Computed properties of Pb4At7I (Cm)

Pb4At7I was built from PbAt2 (P63mc; itself a constructed crystal) by replacing 12.5% of the At by I in an ordered pattern.

How was it computed?
Our DFT code relaxed the cell in r2SCAN+rVV10, with our DFT code's soft PAW datasets, plane waves to 620 eV, Gaussian smearing of 0.02 eV. That geometry also served for the hybrid HSE06 (VASP). A copy was also relaxed with rVV10 (our DFT code).

Computing times, on virtual CPUs of a shared AMD EPYC server
Method | k-points | One run
r2SCAN+rVV10 (our DFT code) | 6×6×6 | 3 min on 8 CPUs
rVV10 (our DFT code) | 6×6×6 | 2.4 min on 8 CPUs
r2SCAN (our DFT code) | 6×6×6 | 2.4 min on 6 CPUs
HSE06 (VASP) | 3×3×3 | not given
DD-r2SCANH (our DFT code) | 3×3×3 | 1.7 min on 8 CPUs
One run is the wall time to compute the 12-atom cell from scratch, at fixed geometry with those k-points, plus any analysis of its bands, orbitals and charges, which differs between methods. One run of DD-r2SCANH (our DFT code) leaves out the run for its permittivity.

Spin-orbit coupling is left out of the properties listed below, though the crystal holds I and Pb. The formation energy's elemental references include the I2 molecule. Spin-orbit coupling splits the 6p bands of At by 2 eV or more, so the gaps, masses and densities of states of a method without it are rough.

Where are the atoms?
The crystal is monoclinic, Cm (No. 8), with a = 30.078 Å, b = 4.601 Å, c = 7.969 Å, β = 105.4°. Its sites are Pb 2a (0.0006, 0, 0.668), 2a (0.5010, 0, 0.167), 2a (0.7500, 0, 0.083), 2a (0.2493, 0, 0.582); I 2a (0.0656, 0, 0.065); At 2a (0.5687, 0, 0.570), 2a (0.3182, 0, 0.319), 2a (0.8178, 0, 0.817), 2a (0.1818, 0, 0.850), 2a (0.6814, 0, 0.346), 2a (0.9331, 0, 0.266), 2a (0.4324, 0, 0.766).

What does the calculation predict?
Method | Band gap (eV) | Formation energy (eV/atom) | Volume per atom (Å³) | Bulk modulus (GPa)
r2SCAN+rVV10 | 1.93 | −0.856 | 44.31 | 15
HSE06 | 2.23 | n/a | n/a | n/a
rVV10 | 1.38 | −0.730 | 44.89 | 17

In r2SCAN+rVV10 the gap is direct in this ordered cell; the valence edge is mainly At p; the conduction edge is mainly Pb p.

What is known of its stability?
At 0 K, rVV10 finds no imaginary vibration at the zone centre.